Relaxed structures from a DFT study of interstitial Cr inside the layer in free-standing monolayer 2H-MoS2

They can include metastable forms and reference structures, such as a clean host or a free molecule. Learned potentials proposed many of the starting structures, and made any amorphous part.

A slab (CrMo36S72, charge +2), relaxed in r2SCAN+rVV10:
109
Lattice="19.0338 0 0 -9.5169 16.4837 0 0 0 19" pbc="T T F"
S 0.002 2.2 7.824
S -7.609 15.383 7.824
S 7.613 15.383 7.824
S 3.205 1.849 8.007
S 6.371 1.842 8.017
S 9.519 1.837 8.027
S 12.666 1.842 8.017
S 15.832 1.849 8.007
S 4.782 4.594 8.017
S 7.94 4.583 8.026
S 11.097 4.583 8.026
S 14.255 4.594 8.017
S -1.623 4.672 8.012
S 1.626 4.672 8.012
S 6.351 7.323 8.027
S 9.519 7.316 8.026
S 12.686 7.323 8.027
S -3.18 7.35 8.024
S 0.002 7.36 8.02
S 3.183 7.35 8.024
S 7.93 10.046 8.017
S 11.108 10.046 8.017
S -4.74 10.053 8.024
S -1.58 10.076 8.031
S 1.583 10.076 8.031
S 4.743 10.053 8.024
S -6.281 12.74 8.012
S 6.285 12.74 8.012
S -3.14 12.803 8.02
S 0.002 12.814 8.031
S 3.144 12.803 8.02
S 9.519 12.784 8.007
S -4.657 15.554 8.012
S -1.559 15.563 8.024
S 1.562 15.563 8.024
S 4.66 15.554 8.012
Mo 0.002 0 8.435
Mo -1.595 2.821 9.537
Mo 1.599 2.821 9.537
Mo -7.87 13.689 9.537
Mo 7.874 13.689 9.537
Mo -6.273 16.455 9.537
Mo 6.277 16.455 9.537
Mo 6.387 0.008 9.578
Mo 9.519 0.005 9.588
Mo 12.65 0.008 9.578
Mo 4.777 2.757 9.567
Mo 7.94 2.755 9.585
Mo 11.097 2.755 9.585
Mo 14.26 2.757 9.567
Mo 0.002 5.538 9.571
Mo 3.202 5.526 9.578
Mo 6.357 5.497 9.585
Mo 9.519 5.494 9.588
Mo 12.68 5.497 9.585
Mo 15.836 5.526 9.578
Mo 4.765 8.238 9.588
Mo 7.935 8.231 9.585
Mo 11.102 8.231 9.585
Mo 14.272 8.238 9.588
Mo -1.586 8.251 9.589
Mo 1.59 8.251 9.589
Mo 6.333 10.949 9.578
Mo 12.704 10.949 9.578
Mo -3.163 10.982 9.589
Mo 0.002 10.989 9.593
Mo 3.166 10.982 9.589
Mo 9.519 10.969 9.567
Mo -4.719 13.714 9.571
Mo -1.575 13.733 9.589
Mo 1.578 13.733 9.589
Mo 4.722 13.714 9.571
Cr 0.002 0 10.511
S 3.177 1.833 11.085
S 6.354 1.842 11.137
S 9.518 1.839 11.147
S 12.683 1.842 11.137
S 15.86 1.833 11.085
S -1.612 4.629 11.115
S 1.615 4.629 11.115
S 4.773 4.58 11.137
S 7.937 4.581 11.147
S 11.1 4.581 11.147
S 14.264 4.58 11.137
S -3.179 7.338 11.148
S 0.002 7.341 11.147
S 3.182 7.338 11.148
S 6.353 7.322 11.147
S 9.519 7.32 11.147
S 12.684 7.322 11.147
S -4.75 10.06 11.148
S 4.753 10.06 11.148
S 7.938 10.061 11.137
S 11.099 10.061 11.137
S -6.313 12.771 11.115
S -3.157 12.812 11.147
S 3.16 12.812 11.147
S 6.316 12.771 11.115
S 9.519 12.816 11.085
S -4.699 15.566 11.115
S -1.57 15.568 11.148
S 1.573 15.568 11.148
S 4.703 15.566 11.115
S 0.002 2.077 11.176
S -1.583 10.074 11.152
S 1.586 10.074 11.152
S 0.002 12.818 11.152
S -7.716 15.444 11.176
S 7.719 15.444 11.175

A slab (CrMo36S72, charge +2), relaxed in r2SCAN+rVV10:
109
Lattice="19.0338 0 0 -9.5169 16.4837 0 0 0 19" pbc="T T F"
S -1.584 4.788 7.842
S -7.748 15.463 7.843
S 4.579 15.463 7.842
S 3.192 1.835 7.948
S 6.357 1.839 7.941
S 9.507 1.839 7.94
S 12.672 1.835 7.947
S 1.601 4.593 7.947
S 4.771 4.585 7.944
S 7.932 4.585 7.94
S 11.093 4.585 7.944
S 14.264 4.592 7.947
S 3.185 7.332 7.94
S 6.351 7.323 7.94
S 9.513 7.323 7.939
S 12.679 7.332 7.94
S -3.191 7.384 7.939
S 0.022 7.384 7.939
S -4.754 10.076 7.936
S -1.585 10.087 7.937
S 1.583 10.076 7.936
S 4.76 10.06 7.94
S 7.932 10.061 7.945
S 11.103 10.061 7.941
S -6.304 12.774 7.94
S -3.159 12.814 7.938
S -0.011 12.814 7.937
S 3.134 12.774 7.939
S 6.34 12.802 7.947
S 9.524 12.803 7.948
S -4.697 15.557 7.94
S -1.585 15.563 7.936
S 1.527 15.557 7.939
S -0.024 1.817 7.99
S 15.889 1.817 7.99
S 7.933 15.597 7.991
Mo 6.373 0.003 9.501
Mo 9.491 0.003 9.5
Cr 17.449 0.916 9.499
Mo 4.774 2.75 9.501
Mo 11.09 2.75 9.5
Mo 1.621 2.766 9.5
Mo 7.932 2.757 9.5
Mo 14.243 2.766 9.499
Mo -1.584 3.183 9.499
Mo 3.183 5.505 9.5
Mo 6.352 5.498 9.5
Mo 9.512 5.498 9.5
Mo 12.682 5.505 9.499
Mo -3.183 5.565 9.499
Mo 0.014 5.566 9.499
Mo 4.768 8.237 9.5
Mo 7.932 8.235 9.5
Mo 11.096 8.237 9.5
Mo -1.585 8.272 9.5
Mo 1.603 8.264 9.5
Mo 14.26 8.264 9.5
Mo -3.169 10.99 9.5
Mo -0.001 10.99 9.5
Mo 3.162 10.964 9.5
Mo 6.341 10.975 9.5
Mo 9.523 10.976 9.501
Mo 12.701 10.964 9.501
Mo -7.874 13.691 9.501
Mo -4.731 13.721 9.501
Mo -1.585 13.733 9.501
Mo 1.561 13.721 9.5
Mo 4.704 13.69 9.5
Mo 7.931 13.698 9.5
Mo -9.138 16.266 9.5
Mo 5.969 16.266 9.499
Mo -6.275 16.459 9.501
Mo 3.106 16.459 9.5
S -0.025 1.817 11.01
S 15.888 1.817 11.008
S 7.932 15.598 11.009
S 3.192 1.836 11.053
S 6.357 1.839 11.06
S 9.508 1.839 11.06
S 12.672 1.835 11.052
S 1.6 4.593 11.052
S 4.77 4.585 11.056
S 7.932 4.585 11.061
S 11.094 4.585 11.056
S 14.265 4.592 11.052
S 3.185 7.332 11.06
S 6.351 7.323 11.061
S 9.513 7.323 11.061
S 12.679 7.331 11.06
S -3.191 7.383 11.06
S 0.022 7.383 11.061
S -4.753 10.075 11.065
S -1.585 10.087 11.063
S 1.583 10.075 11.064
S 4.76 10.06 11.06
S 7.932 10.061 11.056
S 11.103 10.06 11.06
S -6.304 12.774 11.062
S -3.159 12.813 11.064
S -0.011 12.814 11.064
S 3.134 12.774 11.061
S 6.339 12.802 11.053
S 9.524 12.804 11.053
S -4.697 15.557 11.062
S -1.585 15.563 11.065
S 1.528 15.557 11.061
S -1.584 4.788 11.157
S -7.748 15.464 11.158
S 4.579 15.463 11.157

A slab (CrMo36S72, charge +2, net moment 2 μB), relaxed in r2SCAN+rVV10:
109
Lattice="19.0338 0 0 -9.5169 16.4837 0 0 0 19" pbc="T T F"
S 0.006 2.199 7.784
S -7.61 15.389 7.786
S 7.627 15.394 7.812
S 3.197 1.846 8.027
S 6.367 1.842 8.033
S 9.518 1.834 8.044
S 12.664 1.84 8.033
S 15.83 1.857 8.017
S 4.779 4.591 8.033
S 7.937 4.581 8.044
S 11.096 4.583 8.043
S 14.255 4.595 8.033
S -1.622 4.661 8.023
S 1.616 4.663 8.021
S -3.179 7.35 8.04
S 3.18 7.346 8.043
S 6.348 7.324 8.043
S 9.517 7.316 8.043
S 12.685 7.323 8.043
S 0.001 7.355 8.039
S 7.926 10.046 8.031
S 11.108 10.046 8.032
S -4.74 10.054 8.04
S -1.58 10.076 8.048
S 1.584 10.078 8.048
S 4.748 10.058 8.042
S -6.292 12.747 8.022
S -3.146 12.806 8.038
S 0.004 12.815 8.048
S 3.15 12.807 8.039
S 6.301 12.758 8.027
S 9.523 12.778 8.014
S -4.671 15.551 8.021
S -1.565 15.564 8.043
S 1.569 15.565 8.043
S 4.684 15.56 8.027
Mo 0.012 0.006 8.373
Mo -1.604 2.812 9.547
Mo -7.888 13.687 9.546
Mo 6.373 0.007 9.594
Mo 9.517 0.004 9.605
Mo 12.663 0.007 9.595
Mo 1.593 2.82 9.551
Mo 4.774 2.755 9.584
Mo 7.938 2.751 9.602
Mo 11.096 2.753 9.602
Mo 14.257 2.756 9.582
Mo -0.001 5.525 9.587
Mo 3.194 5.515 9.594
Mo 6.352 5.498 9.602
Mo 9.516 5.493 9.605
Mo 12.68 5.497 9.601
Mo 15.84 5.523 9.593
Mo 4.763 8.239 9.605
Mo 7.934 8.231 9.601
Mo 11.101 8.231 9.6
Mo 14.272 8.239 9.604
Mo -1.587 8.25 9.605
Mo 1.589 8.252 9.606
Mo -3.165 10.983 9.605
Mo 0.002 10.989 9.61
Mo 3.17 10.985 9.606
Mo 6.338 10.961 9.594
Mo 9.516 10.967 9.58
Mo 12.704 10.955 9.592
Mo -4.732 13.719 9.585
Mo -1.576 13.733 9.605
Mo 1.582 13.735 9.606
Mo 4.734 13.721 9.587
Mo 7.906 13.697 9.55
Mo -6.28 16.454 9.551
Mo 6.298 16.479 9.552
Cr 0.01 0.006 10.514
S 3.167 1.829 11.098
S 15.862 1.843 11.103
S -1.611 4.614 11.132
S 1.606 4.617 11.136
S -6.328 12.781 11.13
S 6.335 12.791 11.129
S 9.527 12.813 11.102
S -4.716 15.564 11.135
S 4.729 15.572 11.131
S 6.349 1.84 11.155
S 9.518 1.836 11.164
S 12.684 1.84 11.154
S -0.002 2.063 11.215
S 4.769 4.577 11.154
S 7.934 4.58 11.163
S 11.099 4.581 11.163
S 14.265 4.579 11.151
S -3.178 7.336 11.164
S 0.001 7.335 11.161
S 3.178 7.333 11.163
S 6.35 7.323 11.163
S 9.518 7.32 11.163
S 12.683 7.322 11.163
S -4.752 10.063 11.163
S -1.585 10.074 11.168
S 1.588 10.076 11.168
S 4.759 10.065 11.163
S 7.937 10.063 11.152
S 11.099 10.063 11.15
S -3.164 12.816 11.16
S 0.003 12.82 11.168
S 3.168 12.817 11.162
S -7.732 15.449 11.214
S 7.745 15.46 11.216
S -1.577 15.569 11.163
S 1.58 15.571 11.164

A slab (CrMo36S72, charge +2, net moment 4 μB), relaxed in r2SCAN+rVV10:
109
Lattice="19.0338 0 0 -9.5169 16.4837 0 0 0 19" pbc="T T F"
S 0.004 2.205 7.763
S -7.6 15.381 7.757
S 7.657 15.409 7.836
S 3.198 1.845 8.023
S 6.364 1.842 8.029
S 9.515 1.834 8.037
S 12.664 1.841 8.024
S 15.826 1.853 8.007
S 1.618 4.65 8.018
S 4.778 4.588 8.029
S 7.935 4.58 8.037
S 11.093 4.581 8.035
S 14.252 4.595 8.021
S -1.622 4.656 8.014
S -3.179 7.347 8.029
S 3.181 7.343 8.035
S 6.347 7.321 8.037
S 9.515 7.314 8.034
S 12.685 7.322 8.032
S 0.003 7.352 8.029
S 7.928 10.045 8.024
S 11.106 10.042 8.02
S -4.742 10.054 8.028
S -1.578 10.076 8.037
S 1.587 10.076 8.039
S 4.75 10.058 8.034
S -6.294 12.748 8.012
S -3.147 12.807 8.027
S 0.005 12.817 8.039
S 3.156 12.81 8.032
S 6.305 12.761 8.016
S 9.519 12.778 8.007
S -4.678 15.557 8.016
S -1.565 15.565 8.034
S 1.57 15.565 8.034
S 4.688 15.561 8.016
Mo 0.043 0.019 8.302
Mo 15.806 0.002 9.55
Mo -1.605 2.804 9.538
Mo -7.889 13.691 9.537
Mo 7.906 13.686 9.55
Mo 6.373 0.006 9.587
Mo 9.519 0.004 9.597
Mo 12.666 0.008 9.586
Mo 1.594 2.803 9.552
Mo 4.773 2.754 9.584
Mo 7.936 2.751 9.596
Mo 11.095 2.752 9.593
Mo 14.256 2.759 9.572
Mo -0.001 5.522 9.577
Mo 3.193 5.513 9.588
Mo 6.352 5.495 9.596
Mo 9.515 5.492 9.597
Mo 12.679 5.497 9.591
Mo 15.837 5.518 9.581
Mo -1.586 8.248 9.594
Mo 1.59 8.249 9.596
Mo 4.764 8.239 9.597
Mo 7.933 8.231 9.593
Mo 11.101 8.229 9.59
Mo 14.272 8.238 9.592
Mo -3.165 10.983 9.593
Mo 0.003 10.989 9.599
Mo 3.172 10.985 9.597
Mo 6.341 10.963 9.585
Mo 9.519 10.965 9.571
Mo 12.7 10.954 9.58
Mo -4.733 13.719 9.576
Mo -1.577 13.733 9.595
Mo 1.584 13.736 9.597
Mo 4.743 13.726 9.579
Mo -6.29 16.459 9.55
Cr 0.066 0.031 10.561
S 3.168 1.826 11.106
S 6.35 1.837 11.15
S 12.685 1.841 11.145
S 15.86 1.845 11.098
S -1.613 4.611 11.12
S 1.605 4.612 11.127
S 14.263 4.581 11.143
S 7.939 10.063 11.144
S 11.1 10.06 11.142
S -6.328 12.779 11.118
S -3.164 12.814 11.15
S 6.337 12.792 11.127
S 9.53 12.812 11.097
S -4.718 15.565 11.126
S 4.73 15.573 11.127
S 9.517 1.836 11.156
S -0.015 2.084 11.24
S 4.768 4.578 11.15
S 7.934 4.579 11.157
S 11.099 4.58 11.154
S -3.178 7.334 11.151
S 0 7.333 11.151
S 3.179 7.333 11.155
S 6.35 7.322 11.156
S 9.517 7.32 11.154
S 12.684 7.322 11.152
S -4.753 10.063 11.15
S -1.584 10.073 11.156
S 1.589 10.074 11.158
S 4.76 10.066 11.155
S 0.003 12.82 11.157
S 3.172 12.819 11.152
S -7.713 15.424 11.243
S 7.773 15.476 11.197
S -1.576 15.567 11.154
S 1.582 15.57 11.155

A slab (CrMo36S72), relaxed in r2SCAN+rVV10:
109
Lattice="19.0338 0 0 -9.5169 16.4837 0 0 0 19" pbc="T T F"
S -0.001 2.185 7.767
S -7.624 15.389 7.765
S 7.625 15.391 7.767
S 3.195 1.844 8.012
S 6.363 1.835 8.023
S 9.517 1.831 8.035
S 12.67 1.834 8.024
S 15.838 1.845 8.012
S -1.613 4.65 8.016
S 1.612 4.649 8.016
S 4.771 4.592 8.024
S 7.935 4.581 8.034
S 11.098 4.581 8.034
S 14.263 4.592 8.024
S -3.176 7.346 8.033
S 3.175 7.346 8.033
S 6.345 7.325 8.036
S 9.517 7.32 8.034
S 12.688 7.325 8.036
S 0 7.355 8.03
S -4.742 10.059 8.032
S -1.58 10.075 8.039
S 1.581 10.076 8.04
S 4.742 10.059 8.033
S 7.924 10.054 8.024
S 11.109 10.054 8.024
S -6.296 12.761 8.015
S -3.146 12.805 8.028
S 0 12.813 8.039
S 3.147 12.805 8.029
S 6.296 12.761 8.016
S 9.516 12.792 8.013
S -4.684 15.554 8.014
S -1.566 15.559 8.032
S 1.567 15.559 8.032
S 4.684 15.554 8.016
Mo 0.002 0 8.409
Mo -1.598 2.798 9.537
Mo 1.597 2.798 9.538
Mo -7.892 13.7 9.537
Mo 7.892 13.7 9.538
Mo -6.295 16.466 9.536
Mo 6.295 16.467 9.537
Mo 6.373 -0.001 9.582
Mo 9.517 -0.001 9.594
Mo 12.661 -0.001 9.582
Mo 7.935 2.75 9.589
Mo 11.099 2.75 9.589
Mo 4.769 2.752 9.569
Mo 14.264 2.753 9.569
Mo -3.186 5.519 9.583
Mo 0 5.528 9.576
Mo 3.186 5.518 9.583
Mo 6.349 5.495 9.589
Mo 9.517 5.494 9.592
Mo 12.684 5.496 9.589
Mo -4.758 8.241 9.594
Mo 4.758 8.241 9.595
Mo 7.931 8.235 9.59
Mo 11.102 8.235 9.589
Mo -1.586 8.25 9.596
Mo 1.586 8.251 9.596
Mo -6.33 10.964 9.582
Mo -3.164 10.984 9.595
Mo 0 10.988 9.6
Mo 3.164 10.984 9.596
Mo 6.33 10.964 9.583
Mo 9.517 10.975 9.569
Mo -4.729 13.718 9.575
Mo -1.578 13.731 9.595
Mo 1.578 13.731 9.595
Mo 4.729 13.719 9.576
Cr 0.002 -0.001 10.508
S 3.167 1.827 11.083
S 6.344 1.834 11.137
S 9.516 1.834 11.148
S 12.689 1.835 11.138
S 15.866 1.828 11.084
S -1.601 4.603 11.119
S 1.6 4.602 11.119
S 4.762 4.575 11.138
S 7.932 4.578 11.148
S 11.102 4.578 11.148
S 14.272 4.576 11.138
S 6.348 7.323 11.149
S 9.517 7.324 11.148
S 12.686 7.323 11.148
S 7.935 10.071 11.138
S 11.1 10.071 11.138
S -6.33 12.795 11.117
S -3.165 12.815 11.15
S 6.331 12.796 11.119
S 9.517 12.826 11.084
S -4.73 15.567 11.117
S 4.73 15.568 11.118
S -0.001 2.051 11.235
S -3.175 7.332 11.152
S 0 7.334 11.151
S 3.175 7.332 11.152
S -4.754 10.067 11.151
S -1.585 10.074 11.157
S 1.585 10.074 11.158
S 4.754 10.067 11.152
S 0 12.818 11.157
S 3.165 12.816 11.151
S -7.739 15.456 11.235
S 7.741 15.458 11.235
S -1.579 15.566 11.15
S 1.579 15.566 11.151

A slab (CrMo36S72, net moment 2 μB), relaxed in r2SCAN+rVV10:
109
Lattice="19.0338 0 0 -9.5169 16.4837 0 0 0 19" pbc="T T F"
S 7.6 15.376 7.744
S -0.001 2.131 7.798
S -7.658 15.408 7.787
S 6.371 1.838 7.935
S 9.522 1.836 7.948
S 12.676 1.838 7.948
S 3.207 1.851 7.922
S 4.776 4.599 7.938
S 7.941 4.587 7.949
S -1.614 4.65 7.938
S 1.614 4.653 7.932
S 3.175 7.347 7.943
S -0.004 7.35 7.945
S 1.575 10.071 7.948
S 4.739 10.055 7.947
S -6.295 12.76 7.941
S -3.151 12.802 7.943
S -0.006 12.809 7.946
S 3.138 12.799 7.941
S -4.676 15.553 7.932
S -1.565 15.559 7.939
S 1.56 15.558 7.943
S 4.668 15.551 7.949
S 15.846 1.831 7.963
S 11.102 4.584 7.955
S 14.265 4.584 7.955
S -3.18 7.343 7.952
S 6.351 7.33 7.952
S 9.519 7.327 7.957
S 12.686 7.326 7.959
S -4.748 10.057 7.953
S -1.587 10.071 7.951
S 7.931 10.063 7.954
S 11.1 10.065 7.959
S 6.286 12.753 7.952
S 9.51 12.815 7.974
Mo 9.471 16.445 8.494
Mo 6.384 0 9.493
Mo 9.513 -0.001 9.504
Mo 12.642 -0.001 9.502
Mo 14.264 2.747 9.505
Mo -1.594 2.822 9.485
Mo 1.622 2.813 9.465
Mo 4.778 2.758 9.481
Mo 7.94 2.754 9.502
Mo 11.1 2.752 9.509
Mo -3.186 5.521 9.508
Mo -0.001 5.528 9.497
Mo 3.189 5.525 9.496
Mo 6.354 5.5 9.504
Mo 9.519 5.497 9.511
Mo 12.685 5.496 9.514
Mo -4.759 8.241 9.516
Mo -1.588 8.25 9.511
Mo 1.584 8.249 9.507
Mo 4.755 8.239 9.508
Mo 7.932 8.239 9.513
Mo 11.102 8.239 9.516
Mo -6.327 10.963 9.511
Mo -3.164 10.981 9.511
Mo -0.005 10.985 9.509
Mo 3.154 10.978 9.507
Mo 6.32 10.951 9.508
Mo 9.512 10.984 9.512
Mo -7.862 13.698 9.492
Mo -4.724 13.716 9.496
Mo -1.579 13.73 9.504
Mo 1.568 13.726 9.505
Mo 4.704 13.705 9.503
Mo 7.85 13.706 9.501
Mo 6.275 16.436 9.493
Mo -6.266 16.479 9.464
Cr 9.403 16.376 10.569
S 3.185 1.836 11.007
S 6.353 1.838 11.049
S 15.867 1.821 11.028
S 1.61 4.616 11.041
S 9.513 12.838 11.035
S -4.705 15.57 11.038
S 4.677 15.554 11.048
S 9.515 1.834 11.062
S 12.68 1.833 11.064
S 0.019 2.027 11.116
S -1.6 4.622 11.054
S 4.768 4.58 11.051
S 7.933 4.58 11.063
S 11.1 4.579 11.069
S 14.271 4.577 11.065
S -3.175 7.337 11.073
S 0 7.338 11.066
S 3.173 7.334 11.066
S 6.345 7.323 11.065
S 9.516 7.324 11.071
S 12.686 7.324 11.073
S -4.748 10.064 11.073
S -1.585 10.073 11.071
S 1.577 10.069 11.068
S 4.738 10.056 11.069
S 7.928 10.067 11.07
S 11.1 10.072 11.07
S -6.306 12.783 11.056
S -3.157 12.814 11.065
S -0.007 12.814 11.067
S 3.14 12.803 11.069
S 6.288 12.761 11.053
S -7.709 15.474 11.141
S -1.575 15.564 11.062
S 1.561 15.56 11.065
S 7.594 15.384 11.256

A slab (CrMo36S72, charge +1, net moment 1 μB), relaxed in r2SCAN+rVV10:
109
Lattice="19.0338 0 0 -9.5169 16.4837 0 0 0 19" pbc="T T F"
S 0 2.192 7.796
S -7.617 15.386 7.796
S 7.619 15.387 7.796
S 3.199 1.846 8.01
S 6.366 1.838 8.019
S 9.517 1.834 8.029
S 12.668 1.838 8.019
S 15.835 1.846 8.01
S 4.776 4.593 8.019
S 7.937 4.582 8.028
S 11.097 4.582 8.028
S 14.259 4.593 8.019
S -1.618 4.661 8.012
S 1.618 4.661 8.012
S -3.178 7.348 8.026
S 3.179 7.348 8.026
S 6.348 7.324 8.029
S 9.517 7.318 8.028
S 12.687 7.324 8.029
S 0 7.358 8.022
S -4.742 10.056 8.026
S -1.581 10.076 8.032
S 1.581 10.076 8.032
S 4.743 10.056 8.026
S 7.927 10.051 8.019
S 11.108 10.051 8.019
S -6.288 12.751 8.012
S -3.144 12.804 8.022
S 0 12.814 8.032
S 3.145 12.804 8.022
S 6.29 12.751 8.012
S 9.517 12.789 8.01
S -4.671 15.554 8.012
S -1.563 15.561 8.026
S 1.564 15.562 8.026
S 4.672 15.554 8.012
Mo 0.001 0 8.419
Mo -1.597 2.811 9.537
Mo 1.597 2.811 9.537
Mo -7.88 13.694 9.537
Mo 7.881 13.694 9.537
Mo -6.283 16.46 9.537
Mo 6.284 16.46 9.537
Mo 6.38 0.003 9.578
Mo 9.517 0.002 9.589
Mo 12.655 0.003 9.578
Mo 4.773 2.755 9.567
Mo 7.937 2.752 9.585
Mo 11.098 2.752 9.585
Mo 14.261 2.755 9.567
Mo 0 5.534 9.571
Mo 3.193 5.523 9.578
Mo 6.353 5.496 9.585
Mo 9.517 5.494 9.588
Mo 12.682 5.496 9.585
Mo 15.841 5.523 9.578
Mo 4.761 8.24 9.589
Mo 7.933 8.233 9.585
Mo 11.101 8.233 9.585
Mo 14.274 8.24 9.589
Mo -1.587 8.251 9.589
Mo 1.588 8.251 9.589
Mo -3.164 10.983 9.589
Mo 0 10.989 9.594
Mo 3.165 10.983 9.589
Mo 6.33 10.956 9.578
Mo 9.517 10.972 9.567
Mo 12.704 10.956 9.578
Mo -4.724 13.716 9.572
Mo -1.577 13.732 9.589
Mo 1.578 13.732 9.589
Mo 4.725 13.716 9.572
Cr 0.001 0 10.51
S 3.172 1.83 11.084
S 6.349 1.838 11.136
S 9.517 1.837 11.145
S 12.685 1.838 11.136
S 15.862 1.831 11.084
S -1.606 4.618 11.116
S 1.607 4.618 11.116
S 4.767 4.578 11.136
S 7.934 4.58 11.145
S 11.1 4.58 11.145
S 14.267 4.578 11.136
S -3.177 7.336 11.147
S 0 7.339 11.146
S 3.178 7.336 11.147
S 6.35 7.323 11.145
S 9.517 7.322 11.145
S 12.685 7.323 11.145
S -4.752 10.063 11.148
S 4.753 10.063 11.147
S 7.935 10.066 11.136
S 11.099 10.066 11.136
S -6.32 12.782 11.116
S -3.16 12.813 11.146
S 3.161 12.813 11.146
S 6.321 12.782 11.116
S 9.517 12.821 11.084
S -4.713 15.566 11.116
S -1.574 15.567 11.147
S 1.575 15.567 11.147
S 4.714 15.566 11.116
S 0 2.067 11.204
S -1.584 10.074 11.151
S 1.585 10.074 11.151
S 0 12.818 11.152
S -7.726 15.449 11.204
S 7.727 15.45 11.204

A slab (CrMo36S72, charge +1, net moment 3 μB), relaxed in r2SCAN+rVV10:
109
Lattice="19.0338 0 0 -9.5169 16.4837 0 0 0 19" pbc="T T F"
S 0.002 2.158 7.806
S -7.618 15.383 7.768
S 7.623 15.384 7.768
S 3.198 1.845 7.989
S 6.367 1.838 7.992
S 9.519 1.833 8.003
S 12.67 1.838 7.992
S 15.839 1.846 7.988
S 4.776 4.591 7.997
S 7.938 4.581 8.005
S 11.099 4.581 8.005
S 14.261 4.591 7.997
S -1.615 4.66 7.981
S 1.618 4.66 7.981
S -3.178 7.347 8.002
S 3.181 7.347 8.002
S 6.35 7.323 8.008
S 9.519 7.318 8.008
S 12.687 7.323 8.008
S 0.002 7.354 7.999
S -4.744 10.056 8.003
S -1.581 10.075 8.006
S 1.584 10.075 8.006
S 4.747 10.056 8.003
S 7.931 10.05 8.003
S 11.106 10.05 8.003
S -6.299 12.753 7.997
S -3.148 12.804 7.997
S 0.002 12.814 8.004
S 3.152 12.804 7.997
S 6.303 12.754 7.997
S 9.519 12.786 7.998
S -4.679 15.554 7.99
S -1.565 15.561 7.998
S 1.568 15.561 7.998
S 4.683 15.554 7.989
Mo 9.52 16.455 8.378
Mo -1.608 2.825 9.517
Mo 1.611 2.825 9.518
Mo 4.776 2.751 9.544
Mo 14.261 2.751 9.544
Mo 0.002 5.526 9.547
Mo -7.892 13.695 9.532
Mo -4.726 13.716 9.55
Mo 4.729 13.716 9.55
Mo 7.896 13.695 9.532
Mo -6.293 16.457 9.519
Mo 6.297 16.458 9.518
Mo 6.378 0.004 9.552
Mo 9.519 0 9.561
Mo 12.659 0.004 9.552
Mo 7.938 2.75 9.56
Mo 11.099 2.75 9.56
Mo -3.188 5.521 9.554
Mo 3.191 5.521 9.554
Mo 6.353 5.494 9.562
Mo 9.519 5.492 9.566
Mo 12.684 5.494 9.562
Mo 4.762 8.239 9.566
Mo 7.935 8.231 9.566
Mo 11.102 8.231 9.566
Mo 14.275 8.239 9.566
Mo -1.586 8.251 9.564
Mo 1.59 8.251 9.564
Mo -3.164 10.983 9.564
Mo 0.002 10.988 9.566
Mo 3.167 10.983 9.564
Mo 6.333 10.954 9.559
Mo 9.519 10.971 9.556
Mo 12.704 10.954 9.56
Mo -1.577 13.731 9.562
Mo 1.58 13.731 9.561
Cr 9.52 16.396 10.565
S 3.171 1.83 11.064
S 6.351 1.836 11.112
S 9.519 1.833 11.119
S 12.686 1.836 11.112
S 15.865 1.83 11.064
S -1.603 4.618 11.099
S 1.606 4.618 11.099
S 4.767 4.576 11.111
S 7.935 4.577 11.121
S 11.102 4.577 11.122
S 14.27 4.576 11.111
S -3.175 7.335 11.123
S 0.002 7.337 11.119
S 3.178 7.335 11.123
S 6.349 7.32 11.124
S 9.519 7.318 11.126
S 12.688 7.32 11.124
S -4.748 10.062 11.125
S -1.582 10.074 11.125
S 1.586 10.074 11.125
S 4.752 10.062 11.125
S 7.934 10.061 11.12
S 11.103 10.061 11.12
S -6.318 12.779 11.097
S -3.159 12.814 11.121
S 0.002 12.818 11.123
S 3.162 12.814 11.121
S 6.322 12.779 11.097
S 9.519 12.815 11.087
S -4.712 15.567 11.092
S -1.574 15.566 11.119
S 1.578 15.566 11.119
S 4.716 15.567 11.092
S 0.001 2.023 11.151
S -7.687 15.437 11.232
S 7.691 15.438 11.231
